Relaxed structures from a DFT study of the aqueous oxidation of the Ge-Si bond of Ge(OSiH3)3-SiH3 (a cluster model of SiGe under its native oxide) by HO2⁻; 3 further explicit waters, multistep oxidation

They can include metastable forms and fragments. Learned potentials proposed many of the starting structures.

The reactants' complex (1 Ge, 19 H, 8 O and 4 Si atoms, charge -1, singlet), relaxed in B3LYP-D4 in a continuum of water:
32
pbc="F F F"
Si 0.769 2.634 1.404
O -0.135 1.527 0.558
Ge 0.152 0.867 -1.094
O 0.975 -0.702 -0.813
Si 0.803 -2.239 -1.391
O 1.552 1.877 -1.622
Si 3.137 1.511 -1.889
Si -1.698 1.049 -2.582
O -1.483 -1.178 2
O -1.846 0.199 2.346
O -2.842 -2.666 3.672
O -2.126 -0.958 -0.506
O 1.162 -1.151 2.11
H 0.7 3.968 0.761
H 2.185 2.21 1.498
H 0.177 2.705 2.759
H 0.006 -2.242 -2.642
H 0.153 -3.109 -0.385
H 2.162 -2.761 -1.675
H 3.798 2.75 -2.362
H 3.273 0.456 -2.925
H 3.803 1.046 -0.646
H -1.914 -0.246 -3.256
H -1.299 2.076 -3.578
H -2.868 1.521 -1.816
H -1.313 0.713 1.701
H -2.283 -2.758 4.458
H -2.308 -2.083 3.041
H -1.887 -1.143 0.462
H -2.327 -1.82 -0.896
H 0.156 -1.184 2.107
H 1.367 -0.871 1.202

The products' complex (1 Ge, 19 H, 8 O and 4 Si atoms, charge -1, singlet), relaxed in B3LYP-D4 in a continuum of water:
32
pbc="F F F"
Si 1.391 -1.934 -0.83
O 1.121 -0.35 -0.459
Ge -0.451 0.5 -0.116
O -1.819 0.333 -1.287
Si -2.302 1.32 -2.512
O -1.092 -1.038 0.779
Si -2.502 -1.832 0.499
Si 1.459 2.197 -2.013
O 0.183 2.03 -1.007
O 0.251 -1.958 2.959
O 1.074 0.647 3.42
O 3.046 0.639 1.419
O -0.673 1.461 1.404
H 2.655 -1.984 -1.605
H 1.552 -2.769 0.385
H 0.291 -2.488 -1.657
H -3.518 0.693 -3.091
H -1.285 1.436 -3.585
H -2.657 2.679 -2.033
H -3.695 -0.958 0.642
H -2.547 -2.49 -0.831
H -2.597 -2.9 1.531
H 1.32 3.509 -2.702
H 2.761 2.204 -1.294
H 1.519 1.143 -3.06
H -0.218 -1.646 2.143
H 0.868 -0.317 3.4
H 0.426 1.011 2.775
H 2.437 0.661 2.192
H 2.462 0.353 0.688
H 0.96 -2.532 2.631
H -0.422 2.38 1.216

An intermediate (1 Ge, 19 H, 8 O and 4 Si atoms, charge -1, singlet), relaxed in B3LYP-D4 in a continuum of water:
32
pbc="F F F"
Si 0.723 4.289 -0.094
O 0.378 2.709 -0.235
Ge -0.641 1.402 0.687
O -1.22 0.623 -0.969
Si -0.866 1.071 -2.506
O 0.905 0.241 0.88
Si 2.459 0.569 0.457
Si 0.973 -2.845 -1.118
O -0.377 -2.369 2.502
O 0.518 -1.335 2.955
O -2.639 -1.599 -0.411
O -2.755 -1.199 2.282
O -0.278 -3.114 -0.069
H 2.193 4.514 -0.169
H 0.244 4.854 1.2
H 0.092 5.077 -1.19
H -1.359 2.438 -2.824
H 0.585 1.021 -2.818
H -1.556 0.121 -3.422
H 2.656 0.623 -1.014
H 2.954 1.843 1.043
H 3.314 -0.525 0.991
H 0.744 -1.624 -1.925
H 1.037 -4.011 -2.032
H 2.254 -2.712 -0.383
H -1.277 -1.922 2.511
H 0.666 -0.771 2.134
H -1.908 -2.251 -0.378
H -2.635 -0.245 2.416
H -2.176 -0.761 -0.672
H -2.8 -1.307 1.294
H -0.209 -2.806 0.875

An intermediate (1 Ge, 19 H, 8 O and 4 Si atoms, charge -1, singlet), relaxed in B3LYP-D4 in a continuum of water:
32
pbc="F F F"
Si -1.884 1.66 1.218
O -0.758 0.466 1.147
Ge 0.089 -0.434 -0.197
O -0.791 -0.169 -1.774
Si -2.052 -1.007 -2.423
O -0.92 -2.02 0.125
Si -1.977 -2.358 1.321
Si 2.174 -1.545 0.179
O 1.102 1.234 -0.733
O 0.232 2.253 -1.296
O 2.681 0.59 -2.858
O 1.291 0.714 3.105
O 2.511 2.419 1.24
H -2.75 1.399 2.395
H -1.247 2.989 1.396
H -2.728 1.683 -0.003
H -1.673 -2.391 -2.8
H -3.232 -1.051 -1.526
H -2.435 -0.275 -3.658
H -3.155 -1.448 1.33
H -2.482 -3.744 1.121
H -1.349 -2.294 2.67
H 2.371 -2.501 -0.939
H 2.052 -2.294 1.453
H 3.316 -0.606 0.247
H -0.355 1.695 -1.853
H 1.814 1.324 2.538
H 2.085 0.089 -3.434
H 2.011 2.012 0.482
H 0.499 0.543 2.558
H 2.118 0.842 -2.083
H 3.443 2.228 1.053

An intermediate (1 Ge, 19 H, 8 O and 4 Si atoms, charge -1, singlet), relaxed in B3LYP-D4 in a continuum of water:
32
pbc="F F F"
Si -0.148 -0.504 2.893
O -0.597 -0.895 1.367
Ge -1.38 0.155 -0.031
O -2.19 1.37 1.195
Si -3.439 2.411 1.147
O 0.18 1.284 -0.24
Si 0.332 2.881 0.088
Si -0.514 -1.287 -3.578
O 1.9 -1.543 -2.858
O 0.569 -2.009 -2.497
O 2.986 -2.088 0.948
O 2.461 -0.028 -0.826
O 0.547 -3.033 0.148
H -1.314 -0.401 3.812
H 0.6 0.778 2.959
H 0.74 -1.58 3.41
H -3.968 2.586 -0.236
H -3.024 3.751 1.646
H -4.566 1.943 2.002
H 1.576 3.375 -0.562
H -0.809 3.671 -0.453
H 0.435 3.176 1.541
H -0.144 -1.674 -4.958
H -0.483 0.184 -3.433
H -1.817 -1.863 -3.186
H 1.62 0.433 -0.568
H 2.13 -2.529 0.708
H 2.919 -1.913 1.899
H 2.66 -0.666 -0.101
H 2.127 -0.94 -2.067
H 0.075 -2.301 0.621
H 0.537 -2.745 -0.788

An intermediate (1 Ge, 19 H, 8 O and 4 Si atoms, charge -1, singlet), relaxed in B3LYP-D4 in a continuum of water:
32
pbc="F F F"
Si 1.517 0.69 2.301
O 0.383 -0.209 1.507
Ge -0.782 0.18 0.154
O -1.729 1.53 0.919
Si -3.261 2.115 0.843
O 0.312 1.209 -0.908
Si 0.361 2.85 -1.102
Si -2.149 -1.688 -0.708
O 0.05 -2.199 -2.303
O -0.626 -2.643 -1.098
O 2.197 -0.579 -1.695
O 3.464 -2.057 0.322
O 0.937 -2.953 1.163
H 2.546 1.209 1.367
H 0.887 1.841 2.995
H 2.162 -0.194 3.301
H -3.788 2.085 -0.545
H -3.23 3.525 1.31
H -4.177 1.343 1.72
H -0.951 3.377 -1.55
H 0.745 3.529 0.161
H 1.384 3.132 -2.137
H -2.431 -2.829 0.221
H -3.323 -0.819 -0.207
H -2.551 -1.645 -2.143
H 0.446 -2.977 0.308
H 1.625 0.186 -1.447
H 2.635 -0.327 -2.522
H 0.836 -1.689 -1.98
H 3.129 -1.476 -0.393
H 0.74 -2.047 1.48
H 2.641 -2.47 0.666

An intermediate (1 Ge, 19 H, 8 O and 4 Si atoms, charge -1, singlet), relaxed in B3LYP-D4 in a continuum of water:
32
pbc="F F F"
Si -0.833 -0.854 -1.437
O 0.563 -0.073 -1.086
Ge 0.882 1.725 -0.478
O 0.31 2.587 -2.074
Si -0.003 2.286 -3.641
O -0.888 1.917 0.328
Si -2.157 2.818 -0.192
Si 0.287 -0.828 2.753
O 2.577 -2.07 2.463
O 1.152 -2.344 2.553
O 2.547 -1.841 -0.256
O 0.803 -3.976 0.353
O -0.968 1.021 2.821
H -1.743 -0.026 -2.27
H -1.576 -1.256 -0.214
H -0.511 -2.09 -2.2
H 0.443 0.93 -4.064
H 0.7 3.278 -4.503
H -1.458 2.393 -3.938
H -3.191 2.799 0.88
H -1.787 4.237 -0.436
H -2.782 2.284 -1.429
H 0.977 -0.046 1.719
H -1.03 -1.445 2.505
H 0.609 -0.46 4.148
H 1.179 -4.847 0.549
H 2.035 -2.678 -0.28
H 1.892 -1.157 -0.539
H 0.838 -3.485 1.208
H -0.964 1.405 1.892
H -0.587 1.712 3.385
H 2.683 -1.916 1.481

An intermediate (1 Ge, 19 H, 8 O and 4 Si atoms, charge -1, singlet), relaxed in B3LYP-D4 in a continuum of water:
32
pbc="F F F"
Si -1.137 -0.921 -1.41
O 0.362 -0.413 -0.984
Ge 1.164 1.211 -0.462
O 0.837 2.133 -2.064
Si 0.717 1.854 -3.668
O -0.681 2.012 0.185
Si -1.658 3.094 -0.648
Si 0.38 -2.175 2.346
O 3.057 -2.867 2.416
O 1.842 -3.138 1.663
O 2.367 -2.354 -0.905
O -1.304 1.356 2.519
O -1.064 -1.204 2.799
H -2.114 -0.77 -0.302
H -1.064 -2.356 -1.787
H -1.653 -0.157 -2.578
H 1.709 2.686 -4.404
H -0.638 2.214 -4.165
H 0.971 0.429 -4.008
H -2.78 3.41 0.269
H -0.909 4.328 -0.965
H -2.179 2.467 -1.878
H 1.178 -0.918 2.243
H -0.317 -2.855 1.208
H 0.47 -2.904 3.646
H -0.933 1.743 1.169
H 2.206 -2.687 0.013
H 1.679 -1.663 -1.012
H -0.706 1.758 3.167
H -1.899 -1.693 2.84
H -1.211 0.352 2.638
H 3.307 -1.973 2.118
